Relaxed structures: Fm-3m Ir(100) on C2/m AlNbO4(20-1)

8 cells of Ir(100) on 2 of AlNbO4(20-1), with [001] along [010]; the film is strained by −2.0% and −3.7% in the plane and +2.2% along its normal. The learned potential PET-MAD placed the film on the substrate, for up to three pairs of terminations. DFT then relaxed up to 6 Å on each side of the interface, with the rest of the substrate held and the rest of the film rigid, and the same atoms of each slab alone.

The interface (Al16Ir56Nb16O64), relaxed in r2SCAN+rVV10:
152
Lattice="3.7549 0 0 0 14.7673 0 0 0 48" pbc="T T F"
O 0.001 5.112 6.512
O 1.878 12.496 6.512
Nb 1.879 5.038 7.232
Nb 0.002 12.422 7.232
O 1.877 3.496 8.128
O 0 10.88 8.128
O 1.874 6.371 8.393
O 3.752 13.755 8.393
O 0 1.669 9.061
O 1.877 9.052 9.061
Al 1.877 2.072 9.281
Al 0 9.456 9.281
Al 0.001 0.053 9.961
Al 1.879 7.437 9.961
O 1.878 0.377 10.16
O 0 7.761 10.16
O 1.877 2.94 10.869
O 1.877 5.833 10.914
O 0 10.323 10.869
O 3.754 13.217 10.914
O 0 0.974 11.752
O 1.877 8.357 11.752
Nb 1.878 4.42 12.01
Nb 0 11.804 12.01
Nb 1.877 1.071 12.301
Nb 3.754 8.455 12.301
O 0 4.503 12.571
O 1.877 11.887 12.571
O 1.877 2.557 13.427
O 0 7.04 13.398
O 0 9.941 13.427
O 1.877 14.423 13.398
O 1.877 5.062 14.1
O 0 12.446 14.1
Al 0 5.431 14.277
Al 1.877 12.815 14.277
Al 1.877 3.363 15.084
Al 0 10.747 15.084
O 0 3.732 15.261
O 1.877 11.116 15.261
O 0 6.237 15.934
O 1.877 13.621 15.934
O 1.877 1.754 15.963
O 0 9.138 15.963
O 1.877 4.29 16.791
O 0 11.674 16.791
Nb 1.877 0.342 17.067
Nb 0 7.725 17.067
Nb 0 4.408 17.344
Nb 1.877 11.792 17.344
O 0 0.459 17.619
O 1.877 7.843 17.619
O 0 2.995 18.448
O 1.877 10.379 18.448
O 0 5.896 18.477
O 1.877 13.28 18.477
O 1.877 1.018 19.15
O 0 8.401 19.15
Al 0 1.387 19.326
Al 1.877 8.77 19.326
Al 0 6.702 20.134
Al 1.877 14.086 20.134
O 1.877 7.071 20.31
O 0 14.455 20.31
O 0 2.193 20.983
O 0 5.094 21.012
O 1.877 9.576 20.983
O 1.877 12.477 21.012
O 1.88 0.241 21.84
O 3.753 7.625 21.84
Nb 0 3.682 22.115
Nb 1.877 11.065 22.115
Nb 0.002 0.343 22.393
Nb 1.875 7.727 22.393
O 1.877 3.793 22.657
O 0.001 11.177 22.657
O 3.749 1.824 23.538
O 1.864 6.314 23.491
O 1.884 9.207 23.538
O 0.013 13.697 23.491
O 3.752 4.385 24.23
O 1.881 11.768 24.229
Al 1.878 4.703 24.44
Al 0 12.087 24.44
Al 3.737 2.693 25.131
Al 1.896 10.077 25.131
O 1.855 3.085 25.335
O 0.023 10.468 25.335
O 2.026 5.732 26.012
O 3.609 13.115 26.013
O 3.643 1.271 26.271
O 1.99 8.654 26.271
Nb 2.108 7.099 27.143
Nb 3.527 14.482 27.143
O 0.242 7.013 27.822
O 1.638 14.397 27.822
Ir 0.977 6.975 29.758
Ir 0.904 14.358 29.758
Ir 2.823 1.485 29.897
Ir 0.941 3.287 29.876
Ir 2.815 5.088 29.892
Ir 2.813 8.869 29.897
Ir 0.94 10.671 29.876
Ir 2.821 12.471 29.892
Ir 2.786 6.978 31.732
Ir 2.849 14.362 31.732
Ir 0.949 1.422 31.757
Ir 2.818 3.289 31.771
Ir 0.931 5.152 31.756
Ir 0.932 8.806 31.757
Ir 2.817 10.672 31.771
Ir 0.949 12.535 31.756
Ir 2.819 1.438 33.727
Ir 0.94 3.286 33.722
Ir 2.816 5.136 33.727
Ir 0.939 6.978 33.727
Ir 2.816 8.821 33.727
Ir 0.94 10.67 33.722
Ir 2.82 12.519 33.727
Ir 0.941 14.362 33.727
Ir 0.94 1.44 35.685
Ir 2.818 3.286 35.685
Ir 0.94 5.132 35.685
Ir 2.818 6.978 35.685
Ir 0.94 8.824 35.685
Ir 2.818 10.67 35.685
Ir 0.94 12.516 35.685
Ir 2.818 14.362 35.685
Ir 2.818 1.44 37.652
Ir 0.941 3.285 37.652
Ir 2.818 5.131 37.652
Ir 0.941 6.977 37.652
Ir 2.818 8.823 37.652
Ir 0.941 10.669 37.652
Ir 2.818 12.515 37.652
Ir 0.941 14.361 37.652
Ir 0.942 1.439 39.61
Ir 2.82 3.285 39.61
Ir 0.942 5.131 39.61
Ir 2.82 6.976 39.61
Ir 0.942 8.822 39.61
Ir 2.82 10.668 39.61
Ir 0.942 12.514 39.61
Ir 2.82 14.36 39.61
Ir 2.822 1.438 41.496
Ir 0.945 3.284 41.496
Ir 2.822 5.13 41.496
Ir 0.945 6.976 41.496
Ir 2.822 8.822 41.496
Ir 0.945 10.668 41.496
Ir 2.822 12.514 41.496
Ir 0.945 14.36 41.496

The strained slab of Fm-3m Ir(100) alone (Ir56), relaxed in r2SCAN+rVV10:
56
Lattice="3.7549 0 0 0 14.7673 0 0 0 25.6" pbc="T T F"
Ir 2.818 1.437 6.991
Ir 0.94 3.283 6.991
Ir 2.818 5.129 6.991
Ir 0.94 6.975 6.991
Ir 2.818 8.821 6.991
Ir 0.94 10.667 6.991
Ir 2.818 12.512 6.991
Ir 0.94 14.358 6.991
Ir 0.94 1.437 8.871
Ir 2.818 3.283 8.871
Ir 0.94 5.129 8.871
Ir 2.818 6.975 8.871
Ir 0.94 8.821 8.871
Ir 2.818 10.667 8.871
Ir 0.94 12.513 8.871
Ir 2.818 14.359 8.871
Ir 2.817 1.438 10.844
Ir 0.94 3.283 10.844
Ir 2.817 5.129 10.844
Ir 0.94 6.975 10.844
Ir 2.817 8.821 10.844
Ir 0.94 10.667 10.844
Ir 2.817 12.513 10.844
Ir 0.94 14.359 10.844
Ir 0.939 1.438 12.8
Ir 2.817 3.284 12.8
Ir 0.939 5.129 12.8
Ir 2.817 6.975 12.8
Ir 0.939 8.821 12.8
Ir 2.817 10.667 12.8
Ir 0.939 12.513 12.8
Ir 2.817 14.359 12.8
Ir 2.817 1.437 14.767
Ir 0.94 3.283 14.767
Ir 2.817 5.129 14.767
Ir 0.94 6.974 14.767
Ir 2.817 8.82 14.767
Ir 0.94 10.666 14.767
Ir 2.817 12.512 14.767
Ir 0.94 14.358 14.767
Ir 0.941 1.436 16.725
Ir 2.819 3.282 16.725
Ir 0.941 5.128 16.725
Ir 2.819 6.974 16.725
Ir 0.941 8.82 16.725
Ir 2.819 10.665 16.725
Ir 0.941 12.511 16.725
Ir 2.819 14.357 16.725
Ir 2.821 1.436 18.611
Ir 0.944 3.282 18.611
Ir 2.821 5.128 18.611
Ir 0.944 6.973 18.611
Ir 2.821 8.819 18.611
Ir 0.944 10.665 18.611
Ir 2.821 12.511 18.611
Ir 0.944 14.357 18.611
